Relaxed structures from a DFT study of a Si vacancy near the interface of pseudomorphic Si0.75Ge0.25 on Si(001)

They can include metastable forms and reference structures, such as a clean host or a free molecule. Learned potentials proposed many of the starting structures, and made any amorphous part.

A periodic cell (Ge30Si209, charge -3, net moment 1 μB), relaxed in r2SCAN:
239
Lattice="12.174 0 0 0 12.174 0 0 0 32.9198" pbc="T T T"
Si 7.917 0.594 0.685
Si 11.566 1.851 0.689
Si 3.041 3.027 0.708
Si 6.682 4.282 0.686
Ge 10.345 5.471 0.712
Si 1.83 6.68 0.707
Si 5.47 7.92 0.705
Ge 9.121 9.13 0.711
Ge 0.629 10.305 0.69
Si 4.27 11.561 0.714
Ge 0.011 0.024 2.092
Si 3.658 1.214 2.084
Ge 7.31 2.441 2.085
Si 10.969 3.631 2.108
Si 2.407 4.847 2.063
Si 6.107 6.106 2.058
Si 9.749 7.309 2.124
Si 1.23 8.478 2.113
Si 4.856 9.736 2.091
Si 8.471 10.977 2.092
Ge 4.246 5.504 3.445
Si 7.908 6.72 3.446
Si 1.859 0.619 3.476
Si 5.466 1.805 3.468
Si 9.161 3.038 3.484
Si 0.6 4.284 3.466
Si 11.576 7.904 3.486
Si 3.035 9.145 3.476
Si 6.667 10.36 3.47
Ge 10.301 11.577 3.508
Si 7.294 8.529 4.806
Si 10.97 9.722 4.845
Si 2.459 10.986 4.838
Si 6.081 0.014 4.853
Si 9.713 1.256 4.908
Ge 1.201 2.446 4.883
Ge 4.864 3.635 4.888
Ge 8.528 4.889 4.866
Si 0 6.087 4.868
Si 3.607 7.329 4.852
Si 7.878 0.659 6.243
Si 1.815 6.703 6.241
Ge 5.473 7.903 6.222
Ge 9.13 9.103 6.227
Ge 0.612 10.391 6.247
Si 4.25 11.637 6.22
Si 11.523 1.849 6.293
Si 3.022 3.069 6.3
Si 6.699 4.272 6.279
Si 10.375 5.485 6.27
Si 3.645 1.251 7.643
Si 7.29 2.462 7.643
Si 2.419 4.899 7.643
Si 6.071 6.072 7.645
Si 9.716 7.269 7.643
Si 1.202 8.521 7.606
Ge 4.87 9.807 7.618
Ge 8.534 11.004 7.646
Si 12.166 0.058 7.673
Si 10.943 3.676 7.668
Si 1.823 0.67 9.026
Si 5.46 1.892 9.009
Si 9.103 3.065 9.03
Si 0.603 4.298 9.027
Si 4.249 5.475 9.012
Si 7.894 6.673 8.999
Ge 11.547 7.946 9.03
Ge 2.995 9.172 9.028
Si 6.696 10.382 9.023
Si 10.369 11.619 9.064
Ge 6.105 0.06 10.395
Si 9.728 1.266 10.418
Si 1.244 2.499 10.405
Si 4.845 3.685 10.421
Si 8.455 4.875 10.4
Si 0.015 6.107 10.416
Ge 3.642 7.295 10.439
Ge 7.299 8.528 10.396
Si 10.946 9.797 10.441
Si 2.368 11.02 10.403
Si 7.932 0.667 11.814
Ge 11.586 1.873 11.812
Si 3.025 3.124 11.819
Si 6.644 4.312 11.815
Ge 10.304 5.535 11.761
Si 1.792 6.715 11.834
Si 5.486 7.903 11.821
Si 9.121 9.19 11.796
Si 0.601 10.379 11.806
Ge 4.213 11.62 11.791
Si 9.679 7.364 13.149
Si 0.006 0.01 13.194
Si 3.599 1.289 13.173
Si 7.299 2.491 13.159
Si 2.421 4.935 13.237
Si 6.017 6.115 13.246
Si 1.223 8.562 13.171
Ge 4.868 9.743 13.197
Si 8.52 11.004 13.169
Ge 10.978 3.752 13.272
Si 7.891 6.722 14.537
Ge 11.528 7.931 14.532
Si 10.348 11.573 14.533
Si 1.82 0.643 14.552
Ge 5.447 1.89 14.569
Si 9.083 3.097 14.559
Si 3.029 9.142 14.582
Si 6.724 10.384 14.564
Si 0.639 4.428 14.681
Si 4.159 5.626 14.682
Si 6.066 0.008 15.934
Ge 9.721 1.236 15.917
Si 8.495 4.902 15.921
Si 7.324 8.542 15.912
Si 10.974 9.784 15.914
Si 2.406 10.982 15.898
Ge 1.222 2.496 15.953
Si 4.814 3.753 15.962
Si 3.453 7.44 16.149
Ge 0.133 6.298 16.189
Si 5.477 7.954 17.244
Si 7.884 0.59 17.303
Si 11.586 1.752 17.324
Si 6.677 4.295 17.286
Si 10.335 5.443 17.272
Si 9.166 9.103 17.268
Si 0.712 10.073 17.259
Si 4.228 11.592 17.275
Si 3.006 3.233 17.37
Si 1.552 7.678 18.043
Si 3.63 1.289 18.623
Si 7.296 2.441 18.634
Si 10.972 3.614 18.647
Si 6.061 6.117 18.64
Si 9.756 7.258 18.646
Si 4.876 9.748 18.637
Si 8.537 10.922 18.632
Si 0.061 12.001 18.577
Si 2.334 5.17 18.675
Si 11.765 7.768 19.776
Si 2.993 8.911 19.78
Si 1.837 0.533 19.96
Si 5.479 1.805 19.993
Si 9.142 3.004 19.992
Si 0.637 4.22 20.004
Si 4.251 5.448 20.011
Si 7.913 6.677 19.986
Si 6.712 10.322 19.989
Si 10.399 11.488 19.963
Si 11.055 9.594 21.215
Si 2.442 10.793 21.208
Si 9.763 1.152 21.324
Si 1.223 2.362 21.327
Si 8.527 4.839 21.346
Si 12.165 6.042 21.336
Si 3.687 7.286 21.344
Si 6.098 12.141 21.34
Si 4.882 3.623 21.352
Si 7.319 8.493 21.352
Si 9.205 9.071 22.64
Si 0.634 10.278 22.638
Si 4.243 11.473 22.632
Si 7.935 0.561 22.694
Si 11.576 1.775 22.697
Si 3.046 2.99 22.69
Si 6.709 4.22 22.711
Si 10.356 5.44 22.708
Si 1.839 6.654 22.679
Si 5.498 7.881 22.717
Si 3.654 1.14 24.018
Si 2.442 4.828 24.048
Si 1.233 8.478 24.044
Si 8.566 10.895 24.027
Si 0.019 12.104 24.027
Si 7.326 2.387 24.06
Si 10.965 3.606 24.059
Si 6.103 6.049 24.07
Si 9.751 7.267 24.06
Si 4.885 9.706 24.059
Si 1.834 0.561 25.402
Si 5.482 1.767 25.395
Si 9.145 3.001 25.429
Si 0.619 4.225 25.418
Si 4.267 5.436 25.416
Si 7.928 6.663 25.428
Si 11.581 7.88 25.417
Si 3.054 9.096 25.414
Si 6.726 10.31 25.403
Si 10.371 11.521 25.41
Si 9.758 1.174 26.783
Si 1.23 2.394 26.773
Si 4.878 3.602 26.766
Si 8.534 4.832 26.787
Si 0.009 6.053 26.783
Si 3.66 7.269 26.778
Si 7.316 8.49 26.784
Si 10.969 9.703 26.785
Si 2.446 10.922 26.78
Si 6.108 12.133 26.773
Si 7.924 0.579 28.145
Si 11.58 1.798 28.148
Si 3.054 3.011 28.14
Si 6.698 4.223 28.14
Si 10.356 5.447 28.15
Si 1.835 6.67 28.146
Si 5.485 7.883 28.142
Si 0.62 10.322 28.148
Si 4.274 11.536 28.141
Si 9.139 9.106 28.15
Si 3.664 1.192 29.511
Si 7.309 2.405 29.513
Si 10.967 3.626 29.519
Si 2.445 4.843 29.506
Si 6.085 6.054 29.505
Si 9.741 7.275 29.51
Si 1.228 8.499 29.513
Si 4.878 9.71 29.506
Si 8.529 10.934 29.517
Si 0.015 12.15 29.514
Si 1.838 0.592 30.881
Si 5.482 1.81 30.887
Si 9.131 3.023 30.879
Si 0.623 4.246 30.878
Si 4.261 5.461 30.883
Si 7.905 6.677 30.869
Si 11.568 7.891 30.867
Si 3.057 9.109 30.878
Si 6.696 10.332 30.876
Si 10.357 11.558 30.875
Si 1.226 2.422 32.246
Si 8.499 4.852 32.23
Si 0.024 6.081 32.237
Si 7.278 8.499 32.233
Si 10.957 9.721 32.213
Si 2.477 10.946 32.235
Si 9.747 1.205 32.252
Si 4.862 3.638 32.254
Si 3.653 7.288 32.258
Si 6.09 12.156 32.251

A periodic cell (Ge30Si209, charge -3, net moment 1 μB), relaxed in r2SCAN:
239
Lattice="12.174 0 0 0 12.174 0 0 0 32.9198" pbc="T T T"
Si 7.908 0.596 0.683
Si 11.555 1.851 0.687
Si 3.029 3.03 0.707
Si 6.672 4.284 0.685
Ge 10.334 5.471 0.708
Si 1.819 6.682 0.704
Si 5.462 7.922 0.704
Ge 9.111 9.129 0.708
Ge 0.619 10.305 0.686
Si 4.262 11.563 0.713
Ge 0.013 0.026 2.089
Si 3.659 1.217 2.082
Ge 7.311 2.443 2.084
Si 10.968 3.632 2.106
Si 2.405 4.851 2.062
Si 6.106 6.109 2.057
Si 9.749 7.308 2.121
Si 1.23 8.479 2.11
Si 4.857 9.739 2.09
Si 8.472 10.977 2.089
Ge 4.25 5.498 3.445
Si 7.912 6.713 3.445
Si 1.867 0.611 3.473
Si 5.472 1.8 3.468
Si 9.166 3.032 3.483
Si 0.605 4.276 3.465
Si 11.581 7.895 3.482
Si 3.042 9.137 3.473
Si 6.674 10.355 3.469
Ge 10.308 11.569 3.503
Si 7.308 8.524 4.804
Si 10.983 9.714 4.839
Si 2.478 10.978 4.837
Si 6.099 0.009 4.852
Si 9.731 1.248 4.904
Ge 1.222 2.438 4.88
Ge 4.881 3.631 4.889
Ge 8.541 4.883 4.865
Si 0.013 6.081 4.865
Si 3.623 7.324 4.853
Si 7.902 0.648 6.242
Si 1.834 6.688 6.239
Ge 5.494 7.893 6.223
Ge 9.149 9.092 6.223
Ge 0.633 10.373 6.239
Si 4.275 11.621 6.221
Si 11.548 1.832 6.286
Si 3.045 3.053 6.302
Si 6.72 4.26 6.283
Si 10.393 5.472 6.267
Si 3.679 1.233 7.645
Si 7.324 2.45 7.644
Si 2.448 4.886 7.641
Si 6.103 6.064 7.648
Si 9.742 7.259 7.639
Si 1.23 8.506 7.603
Ge 4.907 9.796 7.627
Ge 8.564 10.992 7.644
Si 0.021 0.037 7.664
Si 10.978 3.66 7.657
Si 1.856 0.639 9.017
Si 5.503 1.861 9.012
Si 9.15 3.045 9.024
Si 0.635 4.277 9.023
Si 4.283 5.457 9.009
Si 7.929 6.664 9.003
Ge 11.578 7.926 9.026
Ge 3.028 9.153 9.024
Si 6.74 10.366 9.035
Si 10.405 11.595 9.059
Ge 6.158 0.038 10.42
Si 9.769 1.241 10.41
Si 1.277 2.466 10.387
Si 4.893 3.662 10.406
Si 8.523 4.863 10.386
Si 0.056 6.089 10.411
Ge 3.687 7.28 10.437
Ge 7.351 8.517 10.418
Si 10.985 9.774 10.44
Si 2.41 10.997 10.404
Si 8.002 0.637 11.838
Ge 11.624 1.837 11.802
Si 3.07 3.072 11.784
Si 6.721 4.273 11.775
Ge 10.36 5.531 11.778
Si 1.836 6.692 11.825
Si 5.529 7.887 11.828
Si 9.182 9.172 11.825
Si 0.64 10.354 11.802
Ge 4.257 11.586 11.799
Si 3.643 1.26 13.169
Si 7.361 2.478 13.155
Si 2.478 4.882 13.182
Si 6.135 6.074 13.187
Si 9.761 7.358 13.2
Si 1.277 8.542 13.169
Ge 4.913 9.719 13.227
Si 8.598 10.979 13.216
Si 0.039 12.152 13.192
Ge 11.016 3.715 13.254
Si 1.855 0.593 14.532
Ge 5.512 1.844 14.545
Si 4.297 5.49 14.546
Si 9.13 3.1 14.574
Si 0.707 4.347 14.627
Si 7.951 6.717 14.554
Ge 11.615 7.977 14.597
Si 3.053 9.121 14.604
Si 6.781 10.364 14.585
Si 10.436 11.54 14.605
Ge 9.744 1.233 15.93
Ge 1.252 2.435 15.934
Si 4.903 3.692 15.941
Si 3.702 7.289 15.942
Si 7.387 8.534 15.941
Si 2.432 10.974 15.931
Si 6.106 12.161 15.94
Si 8.572 4.922 15.951
Ge 0.166 6.194 16.102
Si 11.11 9.791 16.073
Si 7.897 0.595 17.313
Si 11.57 1.848 17.328
Si 3.099 3.049 17.313
Si 6.731 4.296 17.297
Si 10.395 5.527 17.342
Si 5.528 7.947 17.266
Si 9.212 9.141 17.314
Si 4.273 11.533 17.267
Si 0.819 10.273 17.504
Si 2.029 6.913 17.561
Si 3.641 1.183 18.638
Si 7.298 2.439 18.647
Si 4.585 9.629 18.622
Si 12.158 12.168 18.631
Si 10.97 3.675 18.673
Si 2.489 4.88 18.653
Si 6.125 6.122 18.652
Si 9.912 7.376 18.721
Si 8.446 10.919 18.662
Si 2.17 8.822 19.34
Si 6.522 10.275 19.934
Si 1.79 0.597 20.008
Si 5.461 1.804 19.996
Si 9.126 3.041 20.008
Si 0.632 4.292 20.014
Si 4.288 5.481 20.032
Si 7.985 6.73 19.995
Si 11.861 8.017 20.017
Si 10.312 11.534 19.995
Si 3.446 7.383 21.142
Si 2.29 10.756 21.127
Si 7.226 8.512 21.336
Si 6.022 12.114 21.323
Si 9.706 1.191 21.351
Si 1.198 2.437 21.351
Si 4.861 3.631 21.357
Si 8.504 4.872 21.357
Si 12.152 6.11 21.372
Si 10.918 9.705 21.364
Si 5.319 7.899 22.583
Si 4.123 11.458 22.568
Si 7.857 0.573 22.689
Si 11.537 1.815 22.707
Si 3.021 3.028 22.712
Si 6.673 4.248 22.711
Si 10.327 5.468 22.711
Si 1.824 6.667 22.7
Si 9.063 9.121 22.692
Si 0.569 10.354 22.692
Si 3.599 1.138 23.993
Si 6.006 6.103 24.005
Si 1.184 8.508 24.04
Si 4.808 9.713 24.004
Si 7.271 2.407 24.057
Si 10.924 3.638 24.071
Si 2.41 4.853 24.075
Si 9.692 7.298 24.057
Si 8.481 10.941 24.067
Si 12.144 12.163 24.07
Si 1.798 0.597 25.419
Si 5.424 1.778 25.381
Si 9.096 3.019 25.425
Si 0.581 4.246 25.43
Si 4.234 5.462 25.422
Si 7.848 6.689 25.389
Si 11.532 7.906 25.411
Si 3.006 9.117 25.406
Si 6.634 10.327 25.392
Si 10.313 11.556 25.425
Si 9.71 1.203 26.796
Si 1.195 2.423 26.79
Si 4.839 3.618 26.76
Si 8.473 4.86 26.763
Si 12.14 6.08 26.781
Si 3.622 7.295 26.776
Si 7.264 8.511 26.766
Si 10.928 9.728 26.783
Si 2.409 10.943 26.779
Si 6.048 12.151 26.77
Si 7.875 0.591 28.142
Si 3.023 3.035 28.147
Si 6.66 4.233 28.135
Si 10.307 5.465 28.133
Si 1.799 6.69 28.143
Si 5.449 7.899 28.14
Si 9.095 9.121 28.136
Si 0.585 10.339 28.145
Si 4.231 11.555 28.149
Si 11.543 1.815 28.153
Si 3.634 1.212 29.516
Si 7.277 2.418 29.512
Si 10.932 3.648 29.512
Si 2.417 4.867 29.508
Si 6.055 6.067 29.5
Si 9.707 7.292 29.5
Si 1.2 8.517 29.511
Si 4.852 9.726 29.506
Si 8.497 10.947 29.51
Si 12.16 12.165 29.514
Si 1.811 0.603 30.882
Si 5.457 1.82 30.89
Si 9.106 3.03 30.875
Si 0.595 4.259 30.873
Si 4.238 5.473 30.884
Si 7.881 6.684 30.863
Si 11.541 7.9 30.86
Si 3.035 9.119 30.877
Si 6.673 10.341 30.875
Si 10.331 11.563 30.871
Si 9.732 1.212 32.248
Si 1.208 2.435 32.244
Si 8.483 4.86 32.225
Si 0.007 6.093 32.233
Si 7.263 8.506 32.23
Si 10.94 9.728 32.209
Si 2.463 10.957 32.233
Si 4.846 3.649 32.255
Si 3.639 7.3 32.258
Si 6.077 12.165 32.251

A periodic cell (Ge30Si209, charge -2), relaxed in r2SCAN:
239
Lattice="12.174 0 0 0 12.174 0 0 0 32.9198" pbc="T T T"
Si 7.921 0.601 0.685
Si 11.571 1.855 0.689
Si 3.044 3.036 0.707
Si 6.686 4.29 0.687
Ge 10.349 5.478 0.713
Si 1.837 6.688 0.705
Si 5.478 7.931 0.702
Ge 9.128 9.138 0.712
Ge 0.637 10.312 0.686
Si 4.276 11.569 0.71
Ge 0.011 0.024 2.089
Si 3.657 1.216 2.082
Ge 7.307 2.443 2.085
Si 10.966 3.632 2.107
Si 2.405 4.851 2.063
Si 6.104 6.109 2.056
Si 9.748 7.309 2.123
Si 1.228 8.48 2.109
Si 4.856 9.74 2.088
Si 8.471 10.978 2.091
Ge 4.245 5.496 3.445
Si 7.906 6.708 3.446
Si 1.858 0.61 3.474
Si 5.464 1.796 3.469
Si 9.157 3.028 3.485
Si 0.597 4.274 3.467
Si 11.575 7.894 3.483
Si 3.036 9.135 3.472
Si 6.667 10.351 3.469
Ge 10.302 11.566 3.504
Si 7.281 8.51 4.805
Si 10.959 9.705 4.843
Si 2.453 10.97 4.835
Si 6.076 -0.001 4.851
Si 9.707 1.239 4.906
Ge 1.195 2.432 4.881
Ge 4.856 3.622 4.889
Ge 8.518 4.873 4.868
Si 12.164 6.073 4.87
Si 3.599 7.315 4.852
Si 7.872 0.633 6.242
Si 1.807 6.678 6.241
Ge 5.463 7.875 6.224
Ge 9.118 9.074 6.222
Ge 0.604 10.362 6.238
Si 4.246 11.608 6.217
Si 11.517 1.823 6.289
Si 3.013 3.045 6.3
Si 6.69 4.245 6.283
Si 10.364 5.461 6.271
Si 3.632 1.216 7.638
Si 7.279 2.429 7.645
Si 2.405 4.87 7.645
Si 9.695 7.241 7.645
Si 1.185 8.491 7.604
Ge 4.857 9.776 7.62
Ge 8.511 10.965 7.638
Si 12.151 0.02 7.662
Si 10.931 3.645 7.665
Si 6.053 6.04 7.652
Si 1.809 0.62 9.014
Si 5.449 1.84 9.008
Si 9.095 3.026 9.03
Si 0.588 4.259 9.028
Si 4.231 5.43 9.023
Si 7.872 6.641 9.008
Ge 11.529 7.907 9.027
Ge 2.979 9.133 9.024
Si 6.68 10.342 9.031
Si 10.35 11.565 9.045
Ge 6.073 0.008 10.41
Si 9.701 1.199 10.394
Si 1.224 2.441 10.387
Si 4.828 3.621 10.42
Si 8.442 4.836 10.398
Si 12.163 6.066 10.416
Ge 3.622 7.257 10.439
Ge 7.272 8.491 10.418
Si 10.92 9.751 10.439
Si 2.343 10.973 10.402
Si 7.912 0.613 11.808
Ge 11.561 1.783 11.771
Si 3.009 3.02 11.809
Si 6.633 4.251 11.803
Ge 10.281 5.502 11.772
Si 1.771 6.663 11.827
Si 5.448 7.864 11.842
Si 9.102 9.148 11.811
Si 0.575 10.324 11.802
Ge 4.176 11.555 11.808
Si 3.549 1.193 13.217
Si 7.277 2.432 13.154
Ge 10.921 3.642 13.202
Si 2.416 4.848 13.177
Si 6.019 6.057 13.222
Si 9.659 7.33 13.185
Si 1.191 8.507 13.172
Ge 4.809 9.69 13.248
Si 8.483 10.96 13.181
Si 12.149 12.12 13.193
Si 0.619 4.24 14.537
Si 10.314 11.546 14.535
Si 1.767 0.493 14.612
Ge 5.434 1.804 14.561
Si 9.052 3.058 14.557
Si 4.173 5.496 14.617
Si 7.85 6.697 14.561
Ge 11.512 7.931 14.568
Si 2.946 9.076 14.641
Si 6.681 10.344 14.58
Ge 9.684 1.211 15.931
Ge 1.202 2.401 15.934
Si 4.841 3.669 15.943
Si 8.485 4.879 15.923
Si 7.237 8.513 15.943
Ge 0.016 6.04 15.96
Si 10.898 9.784 15.959
Si 6.02 12.12 15.967
Si 3.486 7.28 16.063
Si 2.281 10.835 16.06
Si 7.842 0.574 17.322
Si 11.531 1.833 17.328
Si 3.058 3.031 17.314
Si 6.676 4.275 17.289
Si 10.299 5.487 17.291
Si 5.398 7.908 17.304
Si 9.085 9.103 17.28
Si 4.175 11.495 17.316
Si 0.454 10.153 17.516
Si 1.641 6.785 17.55
Si 7.294 2.442 18.648
Si 2.456 4.868 18.644
Si 10.031 7.41 18.624
Si 12.126 12.16 18.644
Si 3.635 1.189 18.656
Si 10.965 3.683 18.657
Si 6.155 6.125 18.653
Si 4.683 9.665 18.712
Si 8.47 10.921 18.664
Si 0.304 8.218 19.337
Si 8.084 6.767 19.93
Si 1.802 0.582 20.009
Si 5.473 1.822 20.006
Si 9.139 3.06 19.999
Si 0.646 4.276 20.02
Si 4.301 5.506 20.003
Si 2.742 9.025 20.028
Si 6.609 10.31 19.998
Si 10.323 11.559 20.024
Si 0.147 6.292 21.132
Si 11.168 9.66 21.136
Si 8.585 4.928 21.323
Si 7.377 8.527 21.333
Si 9.746 1.232 21.356
Si 1.235 2.431 21.354
Si 4.901 3.672 21.354
Si 3.688 7.333 21.371
Si 2.456 10.94 21.372
Si 6.101 12.17 21.358
Si 10.486 5.584 22.569
Si 9.29 9.14 22.578
Si 7.936 0.614 22.71
Si 11.584 1.841 22.712
Si 3.068 3.055 22.71
Si 6.752 4.289 22.689
Si 1.865 6.688 22.7
Si 5.544 7.92 22.695
Si 0.61 10.379 22.7
Si 4.28 11.576 22.715
Si 11.008 3.73 23.997
Si 9.801 7.329 24.003
Si 1.25 8.537 24.041
Si 8.605 10.935 24.005
Si 0.021 0.017 24.077
Si 3.682 1.232 24.073
Si 7.34 2.456 24.057
Si 2.463 4.88 24.074
Si 6.127 6.098 24.065
Si 4.916 9.744 24.057
Si 1.851 0.627 25.431
Si 5.513 1.847 25.424
Si 9.184 3.086 25.385
Si 0.634 4.275 25.423
Si 4.296 5.487 25.424
Si 7.975 6.712 25.392
Si 11.601 7.929 25.408
Si 3.075 9.14 25.41
Si 6.762 10.35 25.389
Si 10.373 11.58 25.427
Si 6.132 0.003 26.763
Si 9.768 1.25 26.768
Si 1.239 2.451 26.792
Si 4.899 3.665 26.792
Si 8.556 4.886 26.772
Si 0.023 6.103 26.783
Si 3.679 7.316 26.779
Si 7.348 8.528 26.767
Si 10.985 9.748 26.782
Si 2.467 10.966 26.779
Si 7.941 0.631 28.137
Si 6.727 4.274 28.144
Si 10.372 5.486 28.148
Si 1.852 6.708 28.145
Si 5.513 7.921 28.131
Si 9.159 9.142 28.147
Si 0.638 10.357 28.144
Si 4.297 11.575 28.135
Si 11.588 1.839 28.152
Si 3.069 3.059 28.151
Si 0.023 0.007 29.509
Si 3.676 1.225 29.508
Si 7.319 2.444 29.513
Si 10.974 3.661 29.522
Si 2.455 4.883 29.514
Si 6.102 6.095 29.506
Si 9.752 7.309 29.51
Si 1.241 8.532 29.512
Si 4.898 9.743 29.497
Si 8.543 10.974 29.505
Si 1.847 0.614 30.876
Si 5.491 1.836 30.885
Si 9.141 3.046 30.881
Si 0.632 4.271 30.881
Si 4.275 5.489 30.883
Si 7.92 6.705 30.872
Si 11.581 7.914 30.866
Si 3.075 9.133 30.871
Si 6.712 10.36 30.87
Si 10.368 11.579 30.872
Si 6.096 0.003 32.248
Si 1.23 2.439 32.245
Si 8.503 4.871 32.231
Si 0.028 6.101 32.239
Si 7.286 8.523 32.232
Si 10.962 9.739 32.214
Si 2.484 10.964 32.229
Si 9.752 1.221 32.252
Si 4.866 3.659 32.254
Si 3.661 7.31 32.257

A periodic cell (Ge30Si209), relaxed in r2SCAN:
239
Lattice="12.174 0 0 0 12.174 0 0 0 32.9198" pbc="T T T"
Si 7.915 0.598 0.692
Si 11.564 1.853 0.696
Si 3.037 3.032 0.714
Si 6.68 4.287 0.694
Ge 10.345 5.475 0.717
Si 1.83 6.685 0.711
Si 5.469 7.926 0.709
Ge 9.121 9.134 0.716
Ge 0.627 10.308 0.693
Si 4.268 11.564 0.718
Ge 0.013 0.025 2.09
Si 3.658 1.215 2.083
Ge 7.31 2.443 2.086
Si 10.97 3.633 2.108
Si 2.407 4.851 2.064
Si 6.106 6.109 2.059
Si 9.752 7.309 2.122
Si 1.23 8.481 2.111
Si 4.857 9.739 2.091
Si 8.473 10.978 2.091
Ge 4.249 5.498 3.442
Si 7.912 6.712 3.441
Si 1.862 0.611 3.47
Si 5.469 1.798 3.463
Si 9.163 3.031 3.478
Si 0.604 4.276 3.463
Si 11.581 7.895 3.48
Si 3.039 9.137 3.47
Si 6.671 10.353 3.464
Ge 10.308 11.568 3.499
Si 6.087 0.004 4.841
Si 3.613 7.32 4.845
Si 7.296 8.518 4.795
Si 10.974 9.71 4.833
Si 2.464 10.975 4.829
Si 9.722 1.245 4.894
Ge 1.21 2.436 4.872
Ge 4.869 3.627 4.878
Ge 8.534 4.88 4.854
Si 0.007 6.078 4.86
Si 7.888 0.641 6.222
Si 1.824 6.685 6.23
Ge 5.481 7.887 6.208
Ge 9.136 9.082 6.207
Ge 0.619 10.369 6.229
Si 4.26 11.618 6.203
Si 11.535 1.827 6.273
Si 3.031 3.051 6.286
Si 6.708 4.255 6.261
Si 10.384 5.465 6.253
Si -0.001 0.03 7.648
Si 3.658 1.228 7.623
Si 7.304 2.442 7.617
Si 10.957 3.651 7.642
Si 2.431 4.879 7.628
Si 6.082 6.053 7.625
Si 9.725 7.248 7.619
Si 1.21 8.501 7.589
Ge 4.881 9.79 7.6
Ge 8.539 10.98 7.615
Si 1.834 0.632 8.993
Si 5.481 1.86 8.98
Si 9.122 3.03 8.997
Si 0.613 4.268 9.004
Si 4.266 5.445 8.992
Si 7.907 6.646 8.973
Ge 11.554 7.917 9.005
Ge 3.009 9.146 9.003
Si 6.709 10.362 8.999
Si 10.373 11.581 9.029
Ge 6.129 0.038 10.377
Si 9.729 1.219 10.377
Si 1.254 2.456 10.363
Si 4.872 3.646 10.389
Si 8.477 4.838 10.357
Si 0.02 6.076 10.386
Ge 3.662 7.269 10.408
Ge 7.316 8.505 10.361
Si 10.951 9.766 10.411
Si 2.386 10.991 10.376
Ge 11.589 1.81 11.749
Ge 10.309 5.502 11.731
Si 7.953 0.636 11.806
Si 3.048 3.052 11.761
Si 6.687 4.253 11.771
Si 1.808 6.674 11.787
Si 5.511 7.871 11.783
Si 9.126 9.166 11.769
Si 0.61 10.349 11.763
Ge 4.236 11.591 11.757
Si 2.446 4.864 13.146
Si 9.665 7.332 13.117
Si 1.239 8.528 13.113
Si 3.618 1.242 13.155
Si 7.322 2.456 13.161
Ge 10.952 3.669 13.189
Si 6.088 6.068 13.169
Ge 4.916 9.722 13.154
Si 8.537 10.97 13.164
Si 0.014 12.145 13.158
Si 1.825 0.583 14.515
Si 0.654 4.263 14.527
Si 4.247 5.487 14.529
Si 7.897 6.705 14.544
Ge 11.523 7.933 14.458
Si 3.054 9.125 14.497
Si 10.371 11.551 14.518
Ge 5.466 1.833 14.557
Si 9.104 3.074 14.569
Si 6.741 10.358 14.567
Ge 9.729 1.2 15.925
Ge 1.23 2.423 15.93
Si 4.863 3.707 15.937
Si 8.531 4.904 15.934
Ge 0.029 6.108 15.91
Si 3.636 7.331 15.886
Si 7.315 8.525 15.935
Si 10.972 9.742 15.904
Si 2.425 10.924 15.87
Si 6.067 12.139 15.948
Si 0.724 10.025 17.224
Si 7.876 0.577 17.313
Si 11.598 1.712 17.326
Si 3.034 3.174 17.313
Si 6.702 4.294 17.29
Si 10.377 5.459 17.308
Si 1.749 7.064 17.268
Si 5.446 7.945 17.275
Si 9.172 9.105 17.288
Si 4.2 11.564 17.281
Si 3.616 1.266 18.634
Si 7.296 2.441 18.641
Si 2.393 5.104 18.624
Si 6.137 6.142 18.647
Si 0.049 11.945 18.615
Si 10.992 3.6 18.652
Si 9.971 7.354 18.678
Si 4.632 9.684 18.67
Si 8.462 10.902 18.655
Si 1.804 0.573 19.991
Si 5.46 1.829 19.997
Si 9.14 3.033 20
Si 0.632 4.301 19.997
Si 4.275 5.533 20.001
Si 8.027 6.74 19.99
Si 2.687 9.011 20.046
Si 6.571 10.299 19.991
Si 10.337 11.505 19.994
Si 11.921 8.015 20.053
Si 9.748 1.192 21.341
Si 1.216 2.434 21.333
Si 4.856 3.668 21.343
Si 8.539 4.878 21.349
Si 6.064 12.161 21.349
Si 0.029 6.102 21.394
Si 3.618 7.314 21.394
Si 7.299 8.519 21.358
Si 10.987 9.722 21.389
Si 2.399 10.935 21.382
Si 7.911 0.592 22.699
Si 11.564 1.833 22.708
Si 3.039 3.034 22.711
Si 6.695 4.268 22.701
Si 10.349 5.49 22.727
Si 5.475 7.915 22.727
Si 9.129 9.123 22.724
Si 4.253 11.546 22.722
Si 1.838 6.662 22.782
Si 0.592 10.378 22.777
Si 12.165 0.031 24.112
Si 3.645 1.21 24.076
Si 7.304 2.43 24.058
Si 10.957 3.654 24.079
Si 2.439 4.836 24.115
Si 6.08 6.079 24.08
Si 9.73 7.304 24.092
Si 1.215 8.522 24.1
Si 4.874 9.736 24.092
Si 8.525 10.958 24.081
Si 5.48 1.82 25.429
Si 9.124 3.04 25.433
Si 7.904 6.69 25.448
Si 6.701 10.347 25.449
Si 1.828 0.619 25.457
Si 0.601 4.25 25.459
Si 4.268 5.463 25.455
Si 11.559 7.914 25.455
Si 3.045 9.129 25.453
Si 10.338 11.576 25.457
Si 6.085 0.001 26.804
Si 9.729 1.225 26.816
Si 1.216 2.435 26.825
Si 4.877 3.639 26.808
Si 8.517 4.86 26.805
Si 12.169 6.084 26.812
Si 3.653 7.298 26.806
Si 7.304 8.518 26.808
Si 10.952 9.743 26.811
Si 2.436 10.959 26.809
Si 7.904 0.611 28.173
Si 11.561 1.827 28.178
Si 3.049 3.044 28.174
Si 6.695 4.25 28.173
Si 10.341 5.47 28.169
Si 1.826 6.695 28.168
Si 5.478 7.908 28.166
Si 9.128 9.131 28.172
Si 0.609 10.349 28.168
Si 4.26 11.567 28.17
Si 3.652 1.219 29.537
Si 7.298 2.43 29.541
Si 10.954 3.652 29.541
Si 2.439 4.873 29.531
Si 6.08 6.081 29.528
Si 9.732 7.298 29.526
Si 1.22 8.523 29.528
Si 4.872 9.735 29.523
Si 8.518 10.959 29.533
Si 0.001 12.173 29.532
Si 1.826 0.608 30.896
Si 5.473 1.826 30.907
Si 9.125 3.038 30.898
Si 0.616 4.264 30.893
Si 4.257 5.48 30.901
Si 7.902 6.695 30.886
Si 11.563 7.906 30.878
Si 3.052 9.125 30.889
Si 6.69 10.348 30.891
Si 10.348 11.57 30.889
Si 8.495 4.866 32.242
Si 0.019 6.097 32.248
Si 7.275 8.514 32.245
Si 10.952 9.733 32.223
Si 2.471 10.959 32.243
Si 9.742 1.216 32.264
Si 1.219 2.437 32.257
Si 4.856 3.654 32.268
Si 3.65 7.305 32.268
Si 6.086 12.169 32.263
